Relaxed crystal structures

CsCoCrF6 (C2/m), relaxed in r2SCAN+U:
{"group": "C2/m", "cell": {"a": 12.726, "b": 7.327, "c": 7.307, "beta": 124.87}, "sites": [["Cs", "4i", 0.3795, 0, 0.6328], ["Co", "4e", 0.25, 0.25, 0], ["Cr", "2a", 0, 0, 0], ["Cr", "2c", 0, 0, 0.5], ["F", "4i", 0.06, 0, 0.3097], ["F", "4i", 0.3259, 0, 0.0706], ["F", "8j", 0.1222, 0.1859, 0.0754], ["F", "8j", 0.1221, 0.186, 0.6689]]}

Cs5Co2F12 (P4/m), relaxed in r2SCAN+U:
{"group": "P4/m", "cell": {"a": 6.488, "c": 9.332}, "sites": [["Co", "1a", 0, 0, 0], ["Co", "1d", 0.5, 0.5, 0.5], ["Cs", "1c", 0.5, 0.5, 0], ["Cs", "4i", 0, 0.5, 0.2605], ["F", "2g", 0, 0, 0.2011], ["F", "2h", 0.5, 0.5, 0.3064], ["F", "4j", 0.2693, 0.1355, 0], ["F", "4k", 0.6959, 0.6923, 0.5]]}

Cs5Co2F12 (P2/m), relaxed in r2SCAN+U:
{"group": "P2/m", "cell": {"a": 6.266, "b": 9.739, "c": 6.303, "beta": 90.89}, "sites": [["Cs", "1a", 0, 0, 0], ["Cs", "2j", 0.5, 0.2906, 0], ["Cs", "2k", 0, 0.2897, 0.5], ["Co", "1b", 0, 0.5, 0], ["Co", "1g", 0.5, 0, 0.5], ["F", "2i", 0, 0.2964, 0], ["F", "2l", 0.5, 0.1839, 0.5], ["F", "2m", 0.2223, 0, 0.4265], ["F", "2m", 0.4275, 0, 0.7746], ["F", "2n", 0.2115, 0.5, 0.2136], ["F", "2n", 0.2137, 0.5, 0.7829]]}

Cs3Co2F9 (P1), relaxed in r2SCAN+U:
{"group": "P1", "cell": {"a": 6.332, "b": 6.355, "c": 8.296, "alpha": 68.86, "beta": 67.76, "gamma": 60.14}, "sites": [["Cs", "1a", 0, 0, 0], ["Cs", "1a", 0.2174, 0.2037, 0.3623], ["Cs", "1a", 0.4572, 0.4405, 0.6628], ["Co", "1a", 0.6114, 0.6066, 0.1689], ["Co", "1a", 0.7412, 0.734, 0.7935], ["F", "1a", 0.2817, 0.6995, 0.2889], ["F", "1a", 0.4816, 0.9293, 0.6852], ["F", "1a", 0.5429, 0.9364, 0.9867], ["F", "1a", 0.5438, 0.5347, 0.979], ["F", "1a", 0.7111, 0.2783, 0.3009], ["F", "1a", 0.7262, 0.6986, 0.2942], ["F", "1a", 0.9348, 0.9179, 0.6748], ["F", "1a", 0.94, 0.5388, 0.9834], ["F", "1a", 0.9432, 0.4715, 0.6819]]}

Cs3CoF6 (I4/m), no spin, relaxed in r2SCAN+U:
{"group": "I4/m", "cell": {"a": 6.551, "c": 9.286}, "sites": [["Cs", "2a", 0, 0, 0], ["Cs", "4d", 0, 0.5, 0.25], ["Co", "2b", 0, 0, 0.5], ["F", "4e", 0, 0, 0.3007], ["F", "8h", 0.2852, 0.3167, 0]]}

Cs3CoF6 (C2/m), relaxed in r2SCAN+U:
{"group": "C2/m", "cell": {"a": 9.259, "b": 9.623, "c": 6.556, "beta": 134.63}, "sites": [["Cs", "2a", 0, 0, 0], ["Cs", "4h", 0, 0.2507, 0.5], ["Co", "2b", 0, 0.5, 0], ["F", "4g", 0, 0.2963, 0], ["F", "4i", 0.2466, 0, 0.8879], ["F", "4i", 0.3523, 0, 0.6007]]}

Cs3CoF6 (P-1), relaxed in r2SCAN+U:
{"group": "P-1", "cell": {"a": 6.555, "b": 6.568, "c": 9.444, "alpha": 89.84, "beta": 88.84, "gamma": 89.82}, "sites": [["Cs", "1a", 0, 0, 0], ["Cs", "1h", 0.5, 0.5, 0.5], ["Cs", "2i", 0.0014, 0.5014, 0.7622], ["Cs", "2i", 0.4913, 0.0009, 0.2407], ["Co", "1b", 0, 0, 0.5], ["Co", "1e", 0.5, 0.5, 0], ["F", "2i", 0.0118, 0.0253, 0.2949], ["F", "2i", 0.1338, 0.7449, 0.4915], ["F", "2i", 0.2625, 0.1374, 0.5115], ["F", "2i", 0.2955, 0.3068, 0.9959], ["F", "2i", 0.3053, 0.7041, 0.0026], ["F", "2i", 0.4929, 0.4927, 0.1967]]}
